Relaxed surfaces of Ba4H7C12Na2 (P3m1)

Miller indices refer to the conventional cell with roughly a = 4.3 Å, c = 23.0 Å. A slab's termination, or an adsorbate's site, needn't be the most stable one. Unless it was free, the lattice is the bulk crystal's, which may come from another functional.

A (0001) slab (4 Ba, 12 C, 7 H and 2 Na atoms), relaxed in r2SCAN+rVV10 with the first 9 atoms held:
25
Lattice="4.317 0 0 -2.1585 3.7386 0 0 0 35.6644" pbc="T T F"
Ba 2.158 1.246 13.306
H 0 2.492 14.036
H 2.158 1.246 16.198
Na 0 2.492 16.241
H 0 2.492 18.387
Ba 2.158 1.246 19.228
H 0 0 20.066
Na 0 0 22.212
H 2.158 1.246 22.253
H 0 0 7.298
Ba 0 2.492 8.138
C 1.439 0 10.702
C 2.878 0 10.702
C -0.72 1.246 10.702
C 0.72 1.246 10.702
C -1.439 2.492 10.702
C 1.439 2.492 10.702
H 0 0 24.431
Ba 2.158 1.246 25.109
C 1.439 0.001 27.779
C 2.878 0.001 27.779
C 0.72 1.246 27.779
C 3.597 1.246 27.779
C 1.439 2.492 27.779
C 2.878 2.492 27.779

A (10-10) slab (12 Ba, 36 C, 21 H and 6 Na atoms), relaxed in r2SCAN+rVV10 with the first 25 atoms held:
75
Lattice="4.317 0 0 0 22.6439 0 0 0 25.7697" pbc="T T F"
Ba 0 0.003 11.639
C 1.439 2.786 11.639
C 2.878 2.786 11.639
H 0 6.136 11.639
Na 0 8.341 11.639
H 0 10.487 11.639
C 1.439 19.864 11.639
C 2.878 19.864 11.639
C 0.72 2.786 12.885
C 3.597 2.786 12.885
Ba 2.158 5.406 12.885
H 2.158 8.298 12.885
Ba 2.158 11.328 12.885
H 2.158 14.352 12.885
Ba 2.158 17.245 12.885
C 0.72 19.864 12.885
C 3.597 19.864 12.885
H 0 0 14.131
C 1.439 2.786 14.131
C 2.878 2.786 14.131
H 0 12.166 14.131
Na 0 14.312 14.131
H 0 16.518 14.131
C 1.439 19.864 14.131
C 2.878 19.864 14.131
Ba 2.158 22.542 7.743
H 2.158 10.581 7.915
C 0.671 20.081 7.948
C 3.646 20.081 7.948
C 0.669 2.353 7.981
C 3.648 2.353 7.981
H 2.158 6.291 8.06
Na 2.158 8.436 8.309
Ba 0 5.253 8.849
Ba 0 17.367 8.868
C 1.447 2.66 9.149
C 2.87 2.66 9.149
Ba 0 11.452 9.122
C 1.444 19.867 9.145
C 2.873 19.867 9.145
H 0 8.454 9.245
H 0 14.471 9.24
H 2.158 16.716 10.257
H 2.158 22.61 10.297
C 0.716 2.755 10.399
C 3.601 2.755 10.399
H 2.158 12.244 10.402
Na 2.158 14.428 10.404
C 0.715 19.859 10.398
C 3.602 19.859 10.398
Na 2.158 8.283 15.296
H 2.158 10.445 15.347
C 0.713 2.79 15.373
C 3.604 2.79 15.373
H 2.158 6.016 15.445
C 0.719 19.876 15.366
C 3.598 19.876 15.366
Ba 2.158 0.019 15.632
H 0 8.261 16.443
H 0 14.168 16.525
C 1.449 2.8 16.626
C 2.868 2.8 16.626
C 1.418 19.936 16.621
C 2.899 19.936 16.621
Ba 0 11.19 16.652
Ba 0 5.417 16.785
Ba 0 17.29 16.899
Na 2.158 14.163 17.473
H 2.158 16.289 17.639
C 0.648 2.864 17.801
C 3.668 2.864 17.801
H 2.158 12.035 17.855
C 0.721 20.065 17.86
C 3.596 20.065 17.86
H 2.158 20.127 18.554

A (01-13) slab (16 Ba, 48 C, 28 H and 8 Na atoms), relaxed in r2SCAN+rVV10 with the first 50 atoms held:
100
Lattice="4.317 0 0 -2.1585 25.2693 0 0 0 31.1974" pbc="T T F"
C -1.439 20.013 12.367
C 1.439 20.013 12.367
H 0 13.968 12.58
H 2.158 16.461 12.736
C 1.439 1.39 13.247
C 2.878 1.39 13.247
Ba 2.158 4.291 13.201
H 2.158 9.95 13.179
H 0 23.61 13.367
C -0.72 20.566 13.484
C 0.72 20.566 13.484
Na 2.158 14.485 13.715
Ba 0 11.257 13.922
Na 2.158 8.028 14.131
C 0.72 1.943 14.364
C 3.597 1.943 14.364
Ba 2.158 24.166 14.482
Ba 2.158 18.219 14.646
C -1.439 21.119 14.6
C 1.439 21.119 14.6
H 2.158 12.562 14.667
H 2.158 6.052 15.11
H 0 8.542 15.267
C 1.439 2.496 15.48
C 2.878 2.496 15.48
C -0.719 21.672 15.717
C 0.719 21.672 15.717
H 2.158 15.627 15.93
H 0 18.12 16.086
H 0 11.61 16.529
C 0.719 3.05 16.597
C 3.598 3.05 16.597
Ba 0 5.95 16.551
H 0 0 16.717
C -1.439 22.226 16.834
C 1.439 22.226 16.834
Na 0 16.144 17.065
Ba 2.158 12.917 17.273
Na 0 9.687 17.482
C 1.439 3.603 17.714
C 2.878 3.603 17.714
Ba 2.158 0.556 17.832
H 0 14.221 18.017
Ba 0 19.878 17.996
C -0.72 22.779 17.951
C 0.72 22.779 17.951
H 0 7.711 18.46
H 2.158 10.201 18.618
C 0.72 4.156 18.83
C 3.597 4.156 18.83
Ba 2.158 14.648 7.904
C 1.477 17.091 8.552
C 2.84 17.091 8.552
C -0.718 18.141 9.167
C 0.718 18.141 9.167
H 0 14.357 9.256
H 2.158 12.155 9.543
H 0 8.229 9.749
H 2.158 22.087 9.849
C -1.439 18.87 10.174
C 1.439 18.87 10.174
Na 0 12.599 10.398
Ba 2.158 9.533 10.531
Ba 0 22.617 10.849
Na 0 6.525 11.043
Ba 0 16.257 11.091
C 1.507 0.195 11.161
C 2.81 0.195 11.161
C -0.717 19.449 11.266
C 0.717 19.449 11.266
H 0 10.707 11.381
H 0 4.654 12.034
H 2.158 6.974 11.995
C 0.712 0.849 12.13
C 3.605 0.849 12.13
C -1.424 23.339 19.064
C 1.424 23.339 19.064
H 0 17.185 19.203
H 2.158 19.534 19.198
H 2.158 13.457 19.821
C 1.442 4.697 19.937
C 2.875 4.697 19.937
C -0.704 24.073 20.05
C 0.704 24.073 20.05
Ba 2.158 7.87 20.116
Na 2.158 17.625 20.126
H 2.158 1.647 20.205
Ba 0 14.627 20.662
Na 2.158 11.548 20.784
C 0.721 5.259 21.037
C 3.596 5.259 21.037
Ba 0 0.73 21.333
H 2.158 15.944 21.467
H 0 12.004 21.655
H 2.158 9.787 21.928
C 1.441 5.987 22.05
C 2.876 5.987 22.05
C 0.683 7.042 22.662
C 3.634 7.042 22.662
Ba 0 9.494 23.274

A (11-23) slab (20 Ba, 60 C, 35 H and 10 Na atoms), relaxed in r2SCAN+rVV10 with the first 51 atoms held:
125
Lattice="7.4772 0 0 3.7386 23.5516 0 0 0 27.4136" pbc="T T F"
Ba 4.985 10.891 11.632
H 7.477 11.697 11.863
C 2.492 1.887 12.051
C 4.985 1.887 12.051
C 7.477 1.887 12.051
Ba 1.246 4.604 12.079
H 6.231 5.306 12.28
H 4.985 13.799 12.464
Na 7.477 13.761 12.453
C 4.985 19.494 12.596
C 7.477 19.494 12.596
C 9.97 19.494 12.596
C 1.246 1.69 12.742
C 3.739 1.69 12.742
C 6.231 1.689 12.743
H 3.739 22.365 12.668
Ba 6.231 22.368 12.669
H 1.246 7.384 12.874
Na 6.231 7.426 12.886
H 7.477 15.881 13.059
Ba 4.985 16.58 13.259
C 3.739 19.297 13.288
C 6.231 19.297 13.288
C 8.723 19.297 13.288
H 6.231 9.489 13.476
Ba 8.723 10.298 13.708
H 3.739 11.104 13.938
C 1.246 1.294 14.126
C 3.739 1.294 14.126
C 6.231 1.294 14.126
Ba 4.985 4.01 14.155
H 2.492 4.713 14.355
Na 3.739 13.167 14.528
H 8.723 13.206 14.539
C 3.739 18.901 14.671
C 6.231 18.901 14.671
C 8.723 18.901 14.671
H 7.477 21.771 14.744
Ba 9.97 21.774 14.744
C 2.492 1.096 14.818
C 4.985 1.096 14.818
C 7.477 1.096 14.818
H 4.985 6.791 14.95
Na 2.492 6.833 14.962
H 3.739 15.287 15.134
Ba 8.723 15.987 15.335
C 4.985 18.703 15.363
C 7.477 18.703 15.363
C 9.97 18.703 15.363
H 2.492 8.896 15.552
Ba 4.985 9.704 15.783
Ba 1.026 5.334 6.76
C 4.987 3.4 7.991
C 7.482 3.386 8.05
C 2.485 3.523 8.096
H 6.882 6.636 8.302
Ba 6.758 21.58 8.526
C 6.222 3.014 8.625
C 1.244 3.108 8.709
C 3.735 3.089 8.651
H 4.717 22.975 8.7
H 1.52 9.062 8.912
Na 6.804 8.623 9.025
H 6.35 10.676 9.357
Ba 8.742 11.58 9.584
Ba 5.056 5.477 9.69
H 3.656 12.427 9.927
C 1.25 2.482 10.013
C 3.736 2.513 9.996
C 6.227 2.491 9.991
Ba 10.266 22.65 10.261
H 8.596 14.436 10.412
H 7.64 22.968 10.41
C 6.221 19.978 10.5
C 3.731 20.054 10.486
C 8.711 20.156 10.506
H 2.715 5.925 10.557
C 2.495 2.269 10.671
C 4.978 2.304 10.675
C 7.473 2.265 10.669
Na 2.52 8.087 10.698
H 5.121 8.098 10.827
Na 3.435 14.289 10.807
Ba 8.659 17.327 10.76
C 4.976 19.815 11.175
C 7.473 19.908 11.203
C 9.973 19.899 11.189
H 2.45 10.187 11.406
H 3.332 16.329 11.443
H 5 21.634 14.947
H 7.51 10.403 15.998
H 6.558 4.179 16.082
C 2.497 0.59 16.172
C 4.989 0.575 16.187
C 7.475 0.583 16.194
Ba 1.313 3.235 16.594
Na 6.507 6.267 16.643
H 4.821 12.481 16.606
Na 7.442 12.511 16.688
C 4.99 18.292 16.74
C 7.477 18.324 16.743
C 9.977 18.339 16.749
C 3.744 0.214 16.796
C 6.233 0.214 16.821
C 1.26 0.273 16.832
H 7.178 14.671 16.76
H 1.35 6.085 16.943
Ba 6.212 21.424 17.112
C 3.743 18.109 17.425
C 6.235 18.082 17.423
C 8.725 18.118 17.406
H 6.315 8.154 17.473
Ba 8.694 9.015 17.822
Ba 4.896 15.094 17.758
H 3.615 9.896 18.066
Na 3.161 11.953 18.421
H 8.449 11.527 18.455
C 8.729 17.481 18.706
C 6.237 17.494 18.768
C 3.751 17.578 18.786
H 3.091 13.931 19.202
C 7.488 17.055 19.317
C 4.984 17.184 19.42
C 9.97 17.203 19.36
Ba 8.98 15.311 20.739

A (01-11) slab (12 Ba, 36 C, 21 H and 6 Na atoms), relaxed in r2SCAN+rVV10 with the first 25 atoms held:
75
Lattice="4.317 0 0 -2.1585 22.9504 0 0 0 25.9595" pbc="T T F"
C -0.72 20.614 11.589
C 0.72 20.614 11.589
C 0.72 3.358 11.911
C 3.597 3.358 11.911
H 0 11.159 11.887
Ba 2.158 18.03 12.015
Na 0 9.042 12.236
H 2.158 0.609 12.365
H 2.158 15.176 12.486
H 0 6.866 12.595
C -1.439 20.817 12.818
C 1.439 20.817 12.818
Ba 2.158 12.192 12.979
C 1.439 3.561 13.141
C 2.878 3.561 13.141
H 0 17.515 13.363
H 2.158 9.202 13.473
Ba 0 0.815 13.594
Na 0 15.339 13.723
Ba 2.158 6.348 13.944
C -0.719 21.02 14.048
C 0.719 21.02 14.048
H 0 13.222 14.072
C 0.72 3.764 14.371
C 3.597 3.764 14.371
Ba 0 17.24 8
H 2.158 10.764 8.119
C -1.488 19.479 8.095
C 1.488 19.479 8.095
C 1.513 3.182 8.306
C 2.804 3.182 8.306
H 2.158 22.933 8.555
Na 2.158 8.772 8.903
H 0 14.514 9.046
H 2.158 6.709 9.207
Ba 0 11.745 9.239
C -0.717 20.031 9.168
C 0.717 20.031 9.168
C 0.711 2.98 9.458
C 3.606 2.98 9.458
Ba 2.158 0.219 9.557
H 2.158 16.894 9.654
Ba 0 5.729 9.788
H 0 8.858 9.811
Na 2.158 14.764 10.115
H 2.158 12.621 10.424
C -1.442 20.384 10.369
C 1.442 20.384 10.369
C 1.442 3.12 10.701
C 2.875 3.12 10.701
C -1.443 21.262 15.271
C 1.443 21.262 15.271
C 1.445 3.948 15.596
C 2.872 3.948 15.596
H 2.158 11.704 15.565
Na 2.158 9.541 15.949
Ba 0 18.65 15.939
H 0 1.378 16.041
H 0 15.689 16.098
H 2.158 7.337 16.377
C -0.715 21.555 16.488
C 0.715 21.555 16.488
Ba 0 12.625 16.712
C 0.717 4.184 16.825
C 3.6 4.184 16.825
H 2.158 17.859 16.878
H 0 9.82 17.035
Na 2.158 15.724 17.057
Ba 2.158 1.512 17.493
C -1.499 21.953 17.618
C 1.499 21.953 17.618
H 2.158 13.7 17.779
C 1.479 4.609 17.972
C 2.838 4.609 17.972
Ba 0 6.853 18.022

A (10-12) slab (12 Ba, 36 C, 21 H and 6 Na atoms), relaxed in r2SCAN+rVV10 with the first 35 atoms held:
75
Lattice="4.317 0 0 0 23.8465 0 0 0 28.522" pbc="T T F"
Na 0 6.357 12.141
H 2.158 10.38 12.157
C 0.719 18.472 12.204
C 3.598 18.472 12.204
Ba 2.158 3.179 12.404
Ba 0 15.594 12.567
C 1.439 0.301 12.766
C 2.878 0.301 12.766
H 0 8.395 12.814
Na 2.158 12.418 12.83
Ba 2.158 21.114 13.077
H 2.158 5.925 13.311
C 1.439 18.081 13.388
C 2.878 18.081 13.388
H 2.158 14.512 13.522
C 0.719 23.757 13.95
C 3.598 23.757 13.95
Ba 2.158 8.803 14.261
C 0.72 17.69 14.571
C 3.597 17.69 14.571
H 2.158 3.092 15
C 1.439 23.366 15.133
C 2.878 23.366 15.133
H 2.158 11.675 15.21
H 2.158 20.33 15.443
Na 2.158 5.185 15.691
H 0 9.208 15.708
C 1.439 17.3 15.755
C 2.878 17.3 15.755
Ba 0 2.007 15.954
Ba 2.158 14.422 16.117
C 0.72 22.975 16.316
C 3.597 22.975 16.316
H 2.158 7.223 16.364
Na 0 11.246 16.38
H 2.158 5.729 7.905
H 2.158 20.905 8.118
C 1.5 2.094 8.223
C 2.817 2.094 8.223
Ba 0 4.475 8.481
Na 2.158 7.621 8.865
C 0.711 1.497 9.254
C 3.606 1.497 9.254
H 2.158 9.742 9.261
Ba 0 20.793 9.291
H 0 7.339 9.89
C 1.441 1.041 10.409
C 2.876 1.041 10.409
Ba 0 10.076 10.692
C 1.488 18.86 11.052
C 2.829 18.86 11.052
H 0 4.271 11.266
C 0.713 0.677 11.59
C 3.604 0.677 11.59
H 0 12.878 11.848
H 0 21.553 11.817
H 0 4.724 16.673
C 0.715 16.924 16.936
C 3.602 16.924 16.936
Ba 0 20.074 16.898
H 0 13.327 17.247
C 1.497 22.436 17.395
C 2.82 22.436 17.395
Ba 0 7.525 17.828
C 1.442 16.557 18.12
C 2.875 16.557 18.12
H 0 10.254 18.635
H 2.158 7.844 19.264
C 0.709 16.085 19.27
C 3.608 16.085 19.27
Na 2.158 9.962 19.668
Ba 0 13.099 20.031
C 1.499 15.474 20.292
C 2.818 15.474 20.292
H 2.158 11.849 20.631

A (11-22) slab (20 Ba, 60 C, 35 H and 10 Na atoms), relaxed in r2SCAN+rVV10 with the first 47 atoms held:
125
Lattice="7.4772 0 0 0 23.0517 0 0 0 26.4985" pbc="T T F"
H 0 11.143 11.286
C 0 18.974 11.315
C 2.492 18.974 11.314
C 4.985 18.974 11.315
Na 0 13.251 11.688
H 4.985 13.29 11.696
C 1.246 18.839 12.021
C 3.739 18.839 12.021
C 6.231 18.839 12.021
Ba 1.246 4.097 12.141
H 0 15.417 12.101
Ba 4.985 16.132 12.238
H 6.231 4.815 12.277
C 0 1.389 12.357
C 2.492 1.389 12.357
C 4.985 1.389 12.357
H 1.246 6.938 12.682
Na 6.231 6.981 12.69
C 1.246 1.255 13.064
C 3.739 1.255 13.063
C 6.231 1.255 13.064
H 6.231 9.089 13.092
Ba 1.246 9.915 13.25
H 0 21.435 13.249
Ba 2.492 21.438 13.249
H 3.739 10.738 13.407
C 1.246 18.57 13.435
C 3.739 18.57 13.435
C 6.231 18.57 13.435
Na 3.739 12.846 13.809
H 1.246 12.886 13.816
C 0 18.435 14.142
C 2.492 18.435 14.142
C 4.985 18.435 14.142
H 3.739 15.013 14.222
Ba 4.985 3.693 14.261
H 2.492 4.411 14.398
Ba 1.246 15.727 14.358
C 1.246 0.985 14.477
C 3.739 0.985 14.477
C 6.231 0.985 14.477
H 4.985 6.534 14.803
Na 2.492 6.577 14.811
C 0 0.85 15.184
C 2.492 0.85 15.184
C 4.985 0.85 15.184
H 2.492 8.684 15.213
Ba 0.95 4.012 6.603
C 4.992 2.361 8.126
H 6.965 5.63 8.088
C 0.005 2.275 8.169
C 2.482 2.444 8.181
Na 6.893 7.719 8.648
H 1.568 8.249 8.644
C 6.219 2.07 8.813
C 3.735 2.161 8.819
H 6.403 9.826 8.769
Ba 2.6 22.09 8.781
C 1.242 2.151 8.871
Ba 1.287 10.795 9.029
H 3.677 11.721 9.215
C 6.227 19.626 9.215
C 1.254 19.704 9.264
C 3.74 19.683 9.267
Ba 5.081 4.654 9.615
H 1.144 13.824 9.652
Ba 1.164 16.699 9.737
C 4.992 19.35 9.897
C 2.5 19.387 9.927
C 7.476 19.374 9.896
Na 3.46 13.659 9.963
C 3.737 1.786 10.243
C 6.227 1.788 10.248
C 1.25 1.779 10.27
H 3.406 15.806 10.324
Na 2.558 7.403 10.482
H 5.187 7.406 10.468
H 2.819 5.232 10.583
C 2.495 1.64 10.947
C 4.978 1.67 10.946
C 7.473 1.653 10.95
Ba 6.367 21.846 10.924
H 1.375 21.956 10.949
H 2.477 9.592 10.961
Ba 5.016 10.262 10.965
H 3.837 21.892 11.163
Ba 4.949 9.564 15.54
H 0.015 10.235 15.534
C 0.002 18.174 15.548
C 2.499 18.188 15.552
C 4.99 18.152 15.553
H 3.656 20.957 15.636
Ba 6.252 21.092 15.592
H 7.11 14.585 15.846
H 6.688 4.097 16.01
H 4.774 12.426 16.019
Na 7.395 12.42 16.014
C 1.249 18.048 16.228
C 3.744 18.047 16.251
C 6.235 18.025 16.255
Na 6.551 6.199 16.485
C 2.496 0.501 16.583
C 0 0.586 16.627
C 4.982 0.654 16.643
Ba 1.291 3.137 16.935
H 1.367 6.098 16.914
Ba 4.882 15.173 16.857
H 0.389 20.548 17.232
C 1.268 0.329 17.302
C 3.742 0.364 17.299
C 6.245 0.63 17.34
H 6.289 8.119 17.275
Ba 1.206 9.026 17.478
C 1.251 17.672 17.625
H 3.56 10.022 17.723
C 6.238 17.645 17.671
C 3.753 17.767 17.683
Na 3.054 12.118 17.824
H 0.901 11.593 17.862
Ba 2.563 21.047 18.115
H 2.969 14.215 18.344
C 0.013 17.333 18.293
C 2.487 17.585 18.34
C 4.984 17.458 18.37
Ba 1.55 15.799 19.871

A (01-12) slab (12 Ba, 36 C, 21 H and 6 Na atoms), relaxed in r2SCAN+rVV10 with the first 28 atoms held:
75
Lattice="4.317 0 0 0 23.8465 0 0 0 27.122" pbc="T T F"
C 1.439 4.209 11.76
C 2.878 4.209 11.76
Ba 0 19.501 11.96
Ba 2.158 7.087 12.122
C 0.72 22.379 12.321
C 3.597 22.379 12.321
Ba 0 1.566 12.632
C 0.72 4.599 12.943
C 3.597 4.599 12.943
H 2.158 12.693 12.895
H 0 16.755 12.867
H 2.158 19.201 13.371
C 1.439 22.77 13.505
C 2.878 22.77 13.505
Na 2.158 10.656 13.568
Ba 0 13.883 13.815
C 1.439 4.99 14.126
C 2.878 4.99 14.126
Na 2.158 17.107 14.062
H 2.158 8.562 14.259
H 2.158 15.07 14.735
C 0.72 23.161 14.688
C 3.597 23.161 14.688
H 0 11.005 14.765
H 0 2.345 15
C 0.719 5.381 15.31
C 3.598 5.381 15.31
Ba 2.158 20.674 15.51
H 0 0.019 7.694
Ba 2.158 18.164 8.416
Ba 2.158 0.288 8.851
C 1.479 20.558 9.211
C 2.838 20.558 9.211
H 0 11.534 9.287
C 1.507 3.121 9.614
C 2.81 3.121 9.614
H 2.158 15.483 9.629
H 0 17.82 9.814
C 0.715 21.454 10.023
C 3.602 21.454 10.023
Ba 2.158 12.745 10.206
Na 0 9.646 10.306
C 0.711 3.756 10.603
C 3.606 3.756 10.603
Na 0 15.86 10.614
H 0 7.625 10.996
H 0 13.791 11.219
C 1.443 21.989 11.152
C 2.874 21.989 11.152
H 2.158 9.933 11.302
H 2.158 1.003 11.536
C 1.443 23.569 15.867
C 2.874 23.569 15.867
Ba 0 8.489 15.966
H 2.158 17.848 16.325
Ba 2.158 2.799 16.357
H 0 14.057 16.415
C 1.442 5.784 16.484
C 2.875 5.784 16.484
H 0 20.156 16.63
C 0.706 0.115 17.046
C 3.611 0.115 17.046
Na 0 12.037 17.103
Na 0 18.157 17.338
Ba 2.158 15.102 17.417
C 0.714 6.347 17.604
C 3.603 6.347 17.604
H 0 10.144 18.013
H 2.158 12.357 18.01
C 1.513 0.584 18.115
C 2.804 0.584 18.115
C 1.476 7.321 18.337
C 2.841 7.321 18.337
H 0 16.284 18.376
Ba 2.158 9.661 19.297

A (10-11) slab (12 Ba, 36 C, 21 H and 6 Na atoms), relaxed in r2SCAN+rVV10 with the first 29 atoms held:
75
Lattice="4.317 0 0 2.1585 22.9504 0 0 0 27.3276" pbc="T T F"
H 4.317 5.242 11.589
Na 2.158 13.512 11.691
Na 4.317 7.418 11.948
H 2.158 15.688 12.05
C 0.72 1.734 12.273
C 3.597 1.734 12.273
H 4.317 9.535 12.297
C 3.597 18.99 12.595
C 5.037 18.99 12.595
Ba 2.158 4.318 12.699
H 2.158 21.732 13.048
H 2.158 7.172 13.17
C 1.439 1.531 13.502
C 2.878 1.531 13.502
Ba 2.158 10.162 13.664
C 2.878 18.787 13.825
C 5.756 18.787 13.825
H 2.158 13.146 14.157
Ba 4.317 21.533 14.278
Ba 2.158 16 14.628
C 0.719 1.328 14.732
C 3.598 1.328 14.732
H 4.317 10.786 15.03
C 3.597 18.584 15.055
C 5.037 18.584 15.055
H 2.158 4.633 15.277
Na 4.317 12.903 15.38
Na 2.158 6.809 15.637
H 4.317 15.079 15.739
H 2.158 6.189 7.854
Na 2.158 8.198 8.493
H 2.158 10.333 8.586
C 1.498 2.707 8.747
C 2.819 2.707 8.747
Ba 4.317 5.077 8.658
C 2.808 18.751 9.022
C 5.826 18.751 9.022
H 4.317 22.289 9.26
H 4.317 8.019 9.58
C 0.711 2.228 9.839
C 3.606 2.228 9.839
Ba 4.317 10.889 9.942
C 3.607 19.191 10.118
C 5.027 19.191 10.118
Ba 2.158 21.994 10.241
Ba 4.317 16.527 10.527
H 4.317 13.7 10.585
C 1.441 1.923 11.049
C 2.876 1.923 11.049
H 2.158 11.397 11.362
C 2.874 19.157 11.373
C 5.76 19.157 11.373
C 1.442 1.144 15.963
C 2.875 1.144 15.963
H 2.158 8.922 15.998
C 2.873 18.442 16.287
C 5.761 18.442 16.287
Ba 4.317 3.679 16.585
H 4.317 21.068 16.745
H 4.317 6.497 16.765
C 0.712 0.887 17.19
C 3.605 0.887 17.19
Ba 4.317 9.5 17.402
C 3.604 18.264 17.523
C 5.03 18.264 17.523
H 4.317 12.346 17.714
Ba 2.158 20.975 18.204
C 1.499 0.545 18.338
C 2.818 0.545 18.338
H 2.158 10.118 18.741
Na 2.158 12.298 18.735
Ba 4.317 15.551 18.691
C 2.829 17.934 18.688
C 5.805 17.934 18.688
H 2.158 14.339 19.395
